Relaxed structures: amorphous Ta81Ge14Ti5 oxide

A learned potential made each cell by melting and quenching, and DFT then relaxed it at 0 K.

A cell of the glass, with its volume free (Ge4O70Ta24Ti), relaxed in r2SCAN+rVV10:
99
Lattice="11.4001 0 0 0 11.4001 0 0 0 11.4001" pbc="T T T"
Ge 7.489 3.511 0.149
O 4.775 5.82 0.136
Ta 5.513 7.751 0.136
Ta 3.254 4.827 0.152
O 8.874 10.407 0.155
O 8.428 2.035 0.277
Ta 2.307 9.357 0.371
Ta 8.983 6.654 0.523
O 0.366 9.53 0.617
O 7.113 6.834 0.706
O 3.199 10.864 0.943
Ta 10.19 2.183 1.012
Ta 10.127 9.931 1.424
O 6.462 3.744 1.54
O 10.635 0.534 1.597
O 9.468 8.172 1.619
O 0.117 3.431 1.727
O 5.49 1.376 1.868
O 2.809 4.242 1.881
O 5.291 8.404 1.9
O 2.201 8.252 1.986
Ti 4.021 0.379 2.28
O 9.417 5.624 2.296
O 8.915 2.905 2.59
Ta 1.259 4.261 3.032
O 2.828 1.426 3.09
Ta 6.426 2.546 3.068
O 1.099 6.082 3.143
O 9.768 10.209 3.31
O 4.506 10.484 3.398
Ta 9.207 4.448 3.657
Ta 2.053 7.762 3.805
Ta 5.507 8.902 3.761
O 7.17 9.806 3.843
O 7.365 1.122 3.86
O 7.199 4.313 3.959
O 6.362 7.105 3.995
O 3.825 7.757 4.172
O 4.959 2.581 4.267
O 10.972 3.794 4.254
O 1.511 9.454 4.407
Ta 8.53 11.1 4.396
O 2.196 3.625 4.517
O 9.886 1.082 4.704
Ta 3.199 1.974 4.959
O 8.878 5.926 5.045
Ta 7.049 5.905 5.18
O 3.333 0.145 5.439
O 1.169 1.348 5.414
O 1.602 6.809 5.577
Ta 10.945 2.308 5.674
O 8.873 3.245 5.849
O 5.41 9.2 5.786
Ta 1.717 10.584 6.03
O 8.551 10.771 6.252
O 6.352 4.527 6.427
O 11.262 10.27 6.401
O 3.512 2.63 6.77
O 6.614 6.996 6.78
O 2.329 8.982 6.927
O 11.233 3.601 7.019
Ta 2.23 7.091 7.273
Ge 9.96 10.961 7.322
O 10.526 1.251 7.393
Ta 7.809 3.387 7.36
O 4.161 7.042 7.454
Ta 5.514 8.663 7.531
O 6.58 1.932 7.582
O 2.033 0.071 7.7
O 2.274 5.117 7.829
Ta 5.925 5.74 8.206
O 7.137 9.26 8.217
Ta 2.972 3.498 8.349
O 4.426 9.894 8.446
O 7.588 4.962 8.55
O 4.752 4.348 8.583
O 9.014 2.847 8.684
O 0.884 7.252 8.661
O 1.453 2.441 8.757
Ta 10.984 2.892 8.856
O 9.579 10.336 8.868
Ge 3.12 10.968 8.924
O 4.126 1.006 9.33
Ta 5.983 1.44 9.31
O 11.195 4.648 9.446
O 5.79 7.16 9.412
O 7.06 0.111 9.775
Ta 8.071 9.616 9.92
Ge 0.431 6.174 9.957
O 2.065 10.205 10.045
O 6.327 2.969 10.312
O 8.69 7.916 10.35
O 3.252 3.431 10.368
O 10.906 2.163 10.656
O 1.925 5.921 10.879
O 6.395 9.26 10.888
O 3.643 8.239 11.062
O 10.786 6.669 11.207
O 8.641 4.779 11.271

A cell of the glass, with its volume free (Ge4O72Ta24Ti2), relaxed in r2SCAN+rVV10:
102
Lattice="11.4337 0 0 0 11.4337 0 0 0 11.4337" pbc="T T T"
O 10.304 3.686 0.258
O 7.465 3.422 0.615
Ge 3.042 8.691 0.555
Ta 10.572 5.545 0.751
Ta 9.01 2.501 0.945
O 5.384 0.028 1.052
O 0 0.085 1.132
O 1.504 9.371 1.08
Ta 6.841 5.322 1.18
Ti 3.886 1.294 1.358
O 8.82 5.637 1.422
O 5.043 4.781 1.5
O 0.8 4.897 1.598
O 11.104 7.219 1.637
O 8.118 0.761 1.667
O 4.332 8.646 1.733
O 6.491 7.047 1.94
O 2.728 0.208 2.149
O 3.221 2.886 2.156
O 0.913 2.121 2.521
O 5.312 1.903 2.589
Ta 6.675 0.486 2.686
Ta 0.881 0.234 2.774
O 9.28 2.925 2.772
Ta 1.557 3.877 2.919
Ta 4.723 3.8 3.147
O 9.032 8.034 3.12
Ta 5.672 8.366 3.054
O 6.536 10.05 3.115
O 6.722 4.228 3.245
Ta 11.068 8.191 3.212
O 11.08 10.03 3.25
O 3.133 4.843 3.556
O 1.47 7.966 3.79
O 7.334 1.5 4.155
Ta 8.183 3.269 4.325
O 4.223 8.54 4.284
O 11.32 0.859 4.382
O 0.438 4.049 4.393
O 8.958 5.219 4.502
O 6.633 7.355 4.46
O 1.78 10.608 4.463
Ta 8.488 7.036 4.576
O 10.572 7.398 4.941
O 4.717 3.304 5.013
Ta 2.562 8.767 5.137
O 9.638 2.788 5.443
Ta 0.197 10.984 5.655
O 7.255 3.823 5.986
O 6.527 10.262 6.033
O 9.863 10.261 5.989
Ta 10.908 4.085 6.131
O 8.587 8.012 6.249
O 0.758 9.111 6.245
O 2.798 7.309 6.291
O 0.541 5.666 6.431
O 3.483 10.018 6.417
O 4.767 1.205 6.514
Ti 10.573 8.271 6.678
O 3.106 4.572 6.781
Ta 4.298 3.123 6.889
Ta 4.987 10.884 6.961
O 0.958 0.425 7.096
Ge 2.095 5.949 7.114
Ta 8.116 9.814 7.104
O 0.51 3.024 7.186
O 9.445 4.643 7.333
Ta 7.595 4.383 7.713
O 8.022 0.122 7.86
O 5.608 3.807 7.929
O 10.889 7.204 8.034
O 7.147 6.148 8.112
O 9.691 9.277 8.247
O 3.167 2.296 8.321
O 6.985 8.872 8.261
O 10.176 1.491 8.572
Ta 0.553 1.604 8.6
O 2.055 6.222 8.831
O 4.959 10.825 8.809
O 7.854 3.014 9.05
Ta 8.328 1.249 9.381
O 4.787 7.056 9.363
Ta 6.717 7.392 9.559
Ta 10.366 8.052 9.709
O 0.882 0.131 9.817
O 1.197 2.86 9.934
Ge 2.953 2.965 9.957
Ge 3.383 6.22 9.972
O 0.755 8.712 10
O 8.527 7.607 10.096
O 6.832 0.476 10.257
O 3.66 4.509 10.347
O 10.767 6.297 10.528
Ta 5.424 10.601 10.678
O 6.25 8.995 10.802
O 9.347 1.239 10.95
O 6.678 5.9 10.869
O 10.087 9.665 10.926
O 3.594 9.977 10.905
O 3.643 1.759 11.045
Ta 0.405 10.265 11.096
O 2.846 7.045 11.423

A cell of the glass, with its volume free (Ge4O72Ta24Ti2), relaxed in r2SCAN+rVV10:
102
Lattice="11.3853 0 0 0 11.3853 0 0 0 11.3853" pbc="T T T"
O 5.207 8.152 0.171
O 9.563 9.184 0.301
O 6.331 5.636 0.463
Ta 3.083 0.619 0.609
O 10.1 6.235 0.626
Ti 11.088 1.657 0.749
O 3.484 10.193 0.728
Ta 8.301 10.683 0.93
O 7.093 0.777 1.018
O 10.785 3.471 0.966
O 1.369 8.499 0.994
O 9.798 0.428 1.191
O 1.382 1.144 1.258
Ge 7.135 2.467 1.468
O 1.328 5.817 1.565
Ta 5.291 6.713 1.585
O 3.446 7.438 1.742
Ta 11.046 5.072 1.945
O 5.601 3.121 2.056
O 4.02 1.001 2.196
O 6.63 7.706 2.35
O 7.924 9.859 2.523
O 8.477 2.781 2.573
Ta 1.54 7.521 2.566
O 0.82 3.709 3.13
O 4.848 5.782 3.124
O 0.586 9.143 3.301
O 11.348 6.651 3.406
Ta 4.8 2.16 3.545
O 9.818 4.922 3.517
O 6.543 1.4 3.644
Ta 7.342 8.489 3.943
O 7.127 4.706 4.08
O 2.555 7.592 4.22
O 8.952 7.629 4.207
O 2.871 1.859 4.278
Ta 8.557 3.613 4.292
O 0.425 0.576 4.389
Ta 1.086 2.589 4.521
O 8.816 0.502 4.641
O 4.739 3.68 4.679
Ti 0.86 9.999 4.768
O 2.658 10.539 4.82
O 6.207 7.321 4.868
O 10.498 2.564 4.984
Ta 5.399 5.491 4.989
O 6.791 10.042 4.959
Ta 10.182 6.37 5.104
Ta 7.052 0.49 5.295
Ge 10.344 0.725 5.443
O 5.01 0.977 5.415
O 1.684 3.869 5.825
O 10.584 10.274 5.791
O 7.786 2.707 5.857
O 9.126 4.997 5.915
O 3.786 6.002 5.875
O 0.576 6.061 5.89
Ta 3.256 0.462 5.96
Ta 2.153 7.056 5.987
O 1.075 8.685 6.145
O 9.989 7.628 6.524
O 1.749 1.485 6.551
O 6.404 5.147 6.601
O 7.239 0.394 7.143
O 10.427 1.017 7.19
O 3.523 10.693 7.397
Ta 7.673 4.043 7.453
Ta 10.595 9.143 7.544
Ta 2.118 3.263 7.557
O 2.724 7.521 7.814
O 3.71 2.169 7.959
O 6.514 2.811 8.199
O 9.101 10.003 8.163
O 0.672 10.226 8.175
O 9.382 3.452 8.272
O 2.914 4.822 8.31
O 6.512 9.393 8.324
O 0.62 3.014 8.531
Ta 10.269 1.936 8.769
Ge 3.54 6.37 8.897
O 5.28 6.794 8.898
Ta 2.429 10.108 8.925
Ta 7.49 11.019 8.89
O 7.608 5.084 9.128
O 10.536 7.941 9.189
Ta 4.998 2.233 9.335
O 5.898 0.598 9.446
O 8.79 0.923 9.497
O 4.14 9.198 9.674
Ta 5.999 8.325 9.753
O 5.144 4.027 10.002
O 1.728 8.776 10.049
O 2.428 0.151 10.055
O 7.773 7.532 10.272
O 11.203 1.477 10.404
Ge 6.724 4.568 10.529
O 3.175 6.59 10.578
O 7.309 10.101 10.69
Ta 9.576 7.619 10.764
O 4.067 1.891 10.987
O 7.547 3.218 11.298
Ta 3.081 8.421 11.37

A cell of the glass, with its volume free (Ge4O70Ta24Ti), relaxed in r2SCAN+rVV10:
99
Lattice="11.1712 0 0 0 11.1712 0 0 0 11.1712" pbc="T T T"
O 5.444 5.811 0.022
O 8.727 4.799 0.24
Ta 10.512 5.777 0.319
O 9.58 7.633 0.341
O 11.039 0.984 0.435
Ge 7.009 0.988 0.522
Ta 0.535 2.714 0.594
O 7.559 2.673 0.579
Ta 0.585 10.342 0.861
O 3.367 6.56 1.029
O 1.514 8.732 1.352
O 4.06 10.513 1.359
O 1.863 2.958 1.843
O 10.309 3.371 1.751
O 0.667 6.031 1.762
O 6.7 4.782 1.889
O 10.227 9.696 1.854
Ta 4.932 5.67 1.989
Ge 1.967 7.173 1.962
O 6.906 0.298 2.121
O 9.345 6.04 2.143
Ta 9.379 8.008 2.225
O 1.632 0.065 2.27
Ta 8.606 4.078 2.324
O 7.63 8.609 2.498
O 3.852 4.471 2.868
O 5.151 7.12 3.047
Ta 3.337 11.11 3.01
Ge 6.835 10.064 3.111
O 3.86 1.662 3.347
O 7.931 2.593 3.282
O 5.129 9.804 3.432
O 2.659 7.41 3.567
Ta 2.508 3.195 3.727
O 10.453 7.738 3.799
O 8.938 4.604 4.168
O 1.255 4.432 4.449
Ta 4.164 8.339 4.393
O 1.498 1.719 4.502
O 3.053 9.953 4.489
O 7.517 10.386 4.648
O 6.183 3.846 5.102
Ta 7.948 3.244 5.154
O 5.872 7.986 5.23
O 10.551 0.112 5.439
O 3.469 3.42 5.393
Ta 10.696 7.797 5.671
O 0.933 9.032 5.748
O 8.268 1.504 5.769
O 9.245 8.874 5.997
Ta 8.804 10.832 5.975
O 1.316 6.613 6.096
Ta 0.575 1.419 6.158
O 10.936 3.059 6.163
Ti 0.585 4.877 6.151
O 10.132 5.967 6.43
O 3.735 8.157 6.362
Ta 4.842 3.909 6.52
O 4.936 5.714 6.755
O 8.486 3.976 6.902
O 2.247 1.267 7.142
O 7.517 6.807 7.139
Ta 5.773 7.593 7.092
Ta 1.98 8.198 7.224
O 5.999 2.693 7.419
O 6.336 9.246 7.712
O 1.329 4.443 7.752
O 8.658 10.779 7.8
Ta 8.659 5.552 7.867
O 11.159 8.057 7.86
O 0.034 0.74 8.062
O 3.765 3.219 8.182
O 2.068 9.832 8.182
O 2.528 7.037 8.613
O 6.548 0.642 8.679
Ta 1.699 0.438 8.815
O 5.144 7.083 8.91
Ta 5.224 1.86 8.989
Ge 2.308 3.811 9.044
O 3.829 0.482 9.074
O 7.361 4.967 9.173
Ta 7.419 10.105 9.19
O 9.767 6.076 9.332
O 8.585 8.586 9.324
Ta 10.427 8.1 9.597
O 1.705 2.339 9.896
Ta 3.733 6.769 10.073
O 5.558 3.308 10.175
O 2.984 4.948 10.153
O 5.833 9.656 10.251
O 11.084 9.716 10.296
O 0.539 6.973 10.524
O 3.49 8.607 10.541
O 0.193 4.241 10.671
Ta 4.139 10.402 10.673
O 2.116 10.952 10.712
O 8.052 11.11 10.748
Ta 6.859 4.441 10.899
O 5.366 0.975 10.976

A cell of the glass, with its volume free (Ge5O72Ta24Ti), relaxed in r2SCAN+rVV10:
102
Lattice="11.1409 0 0 0 11.1409 0 0 0 11.1409" pbc="T T T"
Ta 8.633 9.855 0.103
O 2.533 2.344 0.228
O 3.747 5.221 0.477
Ge 5.447 5.008 0.641
Ta 0.649 2.446 0.669
O 4.272 8.77 0.652
Ta 3.969 1.236 0.819
O 0.82 4.52 0.843
O 9.077 5.794 0.834
O 5.46 0.011 1.307
O 8.68 0.186 1.26
O 1.925 7.18 1.299
O 6.283 6.348 1.366
Ta 7.922 7.232 1.512
O 10.009 2.678 1.605
O 2.845 10.894 1.627
O 9.324 8.796 1.708
O 5.964 3.785 1.785
O 6.578 8.718 2.274
Ta 5.017 9.635 2.281
O 1.057 1.621 2.356
O 4.019 2.002 2.541
Ta 9.325 1.341 2.676
Ti 1.408 11.042 2.838
Ge 2.021 7.801 2.902
O 0.843 9.117 2.863
O 7.569 1.936 3.025
O 10.528 10.924 3.076
O 3.574 8.545 3.328
O 8.415 7.233 3.419
Ta 6.718 3.594 3.511
Ta 9.872 9.072 3.708
O 8.438 4.512 3.756
O 2.143 6.296 3.799
O 4.816 10.523 4.029
O 6.139 5.375 4.102
O 8.178 9.991 4.153
O 2.422 0.331 4.348
Ta 3.519 1.967 4.398
O 9.825 2.034 4.431
O 2.444 3.405 4.444
O 10.735 7.579 4.5
O 5.378 2.714 4.647
O 0.008 4.477 4.826
Ta 7.672 6.193 4.915
Ta 1.648 5.23 5.222
O 1.874 8.978 5.314
Ta 3.699 9.484 5.301
Ta 9.521 3.625 5.393
O 10.367 9.762 5.482
O 7.547 3.139 5.633
Ge 7.345 9.939 5.712
O 6.752 0.486 5.762
O 7.991 7.972 5.787
O 5.733 9.099 5.989
O 8.894 5.428 6.068
O 3.803 7.664 6.177
O 4.075 1.737 6.313
Ta 0.273 8.373 6.279
O 1.111 6.548 6.407
Ta 6.179 2.062 6.507
O 6.339 6.153 6.528
O 2.95 4.625 6.559
O 3.5 10.48 6.873
O 10.074 3.134 7.108
Ta 5.229 7.644 7.336
O 8.033 9.879 7.39
Ge 8.474 8.171 7.527
O 10.085 7.642 7.58
O 5.697 3.822 7.675
O 0.655 9.587 7.769
O 7.63 2 8.015
Ta 3.525 0.82 8.154
O 5.56 0.951 8.151
Ta 3.687 4.43 8.207
O 1.683 0.828 8.428
Ta 6.806 5.275 8.436
O 4.714 6.103 8.443
O 7.24 7.294 8.477
O 10.141 0.961 8.687
O 3.578 2.634 8.709
O 8.433 4.53 8.662
Ta 9.349 2.628 8.831
O 4.723 8.816 8.751
Ta 0.378 10.757 9.212
O 2.318 4.848 9.364
Ta 6.692 1.282 9.74
O 3.874 0.001 9.943
O 2.73 7.421 9.855
O 10.008 9.756 10.045
O 10.481 3.538 10.222
O 6.213 4.881 10.199
Ta 3.464 9.146 10.191
O 7.209 10.709 10.198
O 0.208 6.354 10.319
O 1.688 9.83 10.285
O 8.149 2.255 10.38
O 5.336 2.054 10.825
O 0.28 0.925 10.881
Ta 2.064 6.031 10.932
O 7.728 8.184 11.018
Ge 10.449 5.111 11.129

A cell of the glass, with its volume free (Ge4O72Ta24Ti2), relaxed in r2SCAN+rVV10:
102
Lattice="11.4013 0 0 0 11.4013 0 0 0 11.4013" pbc="T T T"
O 3.766 10.169 0.019
O 9.324 5.759 0.089
Ta 7.505 5.269 0.243
Ta 10.496 7.351 0.194
O 7.943 10.252 0.286
O 9.1 1.411 0.447
Ta 7.324 0.698 0.518
Ta 1.936 5.706 0.529
O 5.563 5.919 0.581
O 1.471 3.947 0.853
Ta 6.675 9.008 0.897
O 7.518 7.304 1.148
O 0.473 6.515 1.339
O 0.403 1.281 1.417
O 6.217 2.077 1.379
Ta 2.006 2.181 1.512
O 5.863 10.855 1.458
O 3.251 6.044 1.801
O 9.79 8.005 1.753
O 2.03 9.83 1.793
Ge 10.021 1.032 1.911
O 7.499 4.403 1.869
Ta 3.957 10.481 1.918
O 4.993 8.425 1.958
O 3.338 0.825 2.069
O 10.37 10.691 2.153
O 8.213 0.608 2.585
Ta 4.921 6.564 2.667
Ta 6.207 3.144 2.935
O 7.621 9.225 2.891
Ta 0.524 9.992 2.949
O 10.161 2.429 3.038
O 5.079 4.597 2.981
Ta 8.411 7.392 3.087
O 2.275 3.057 3.184
O 9.431 5.685 3.412
O 6.681 6.715 3.544
O 0.373 8.316 3.685
O 4.094 10.315 3.829
Ge 7.895 10.747 3.786
Ta 9.458 3.843 4.029
O 5.196 1.98 4.081
O 3.882 7.017 4.129
O 7.671 3.293 4.162
O 0.24 4.884 4.16
O 0.808 11.262 4.207
O 9.44 7.934 4.526
Ge 1.618 3.803 4.607
Ta 11.087 6.736 4.709
O 6.479 11.067 4.66
Ta 4.677 0.359 4.955
O 9.179 10.674 4.951
O 2.916 0.782 5.429
O 2.833 4.741 5.398
O 0.906 2.546 5.554
O 1.239 7.07 5.745
O 9.732 3.63 5.805
Ta 3.507 6.484 5.928
Ta 1.06 0.709 6.106
O 10.109 6.183 6.177
O 5.307 6.134 6.34
O 3.356 8.285 6.475
O 1.071 10.084 6.499
O 10.597 0.744 6.616
Ge 9.238 11.066 6.685
O 5.151 0.211 6.795
O 7.602 4.924 7.344
Ta 1.585 8.532 7.266
O 7.802 0.383 7.44
Ta 9.866 4.713 7.517
O 9.572 9.68 7.642
O 2.613 6.126 7.743
O 7.692 7.818 7.666
Ta 6.53 6.455 7.812
O 1.721 0.921 7.854
O 0.287 4.452 7.881
O 0.025 7.819 8.054
O 6.184 2.671 8.17
Ta 6.152 0.837 8.276
Ti 9.606 8.007 8.398
O 9.107 3.27 8.581
O 9.519 6.077 8.704
O 4.888 7.082 8.718
O 2.468 3.184 8.922
Ti 7.444 3.787 8.945
Ta 1.823 4.946 8.911
O 2.337 9.086 8.938
O 4.354 0.719 9.169
Ta 2.659 1.32 9.481
O 6.746 5.64 9.641
O 6.797 0.702 10.126
O 0.802 5.889 10.234
O 9.505 8.228 10.174
O 1.602 11.316 10.331
O 3.311 5.286 10.368
Ta 4.598 6.835 10.532
Ta 2.084 9.527 10.749
O 7.461 3.574 10.768
O 5.805 8.399 10.772
O 3.01 7.672 11.136
O 2.893 2.062 11.251
O 0.447 8.741 11.263
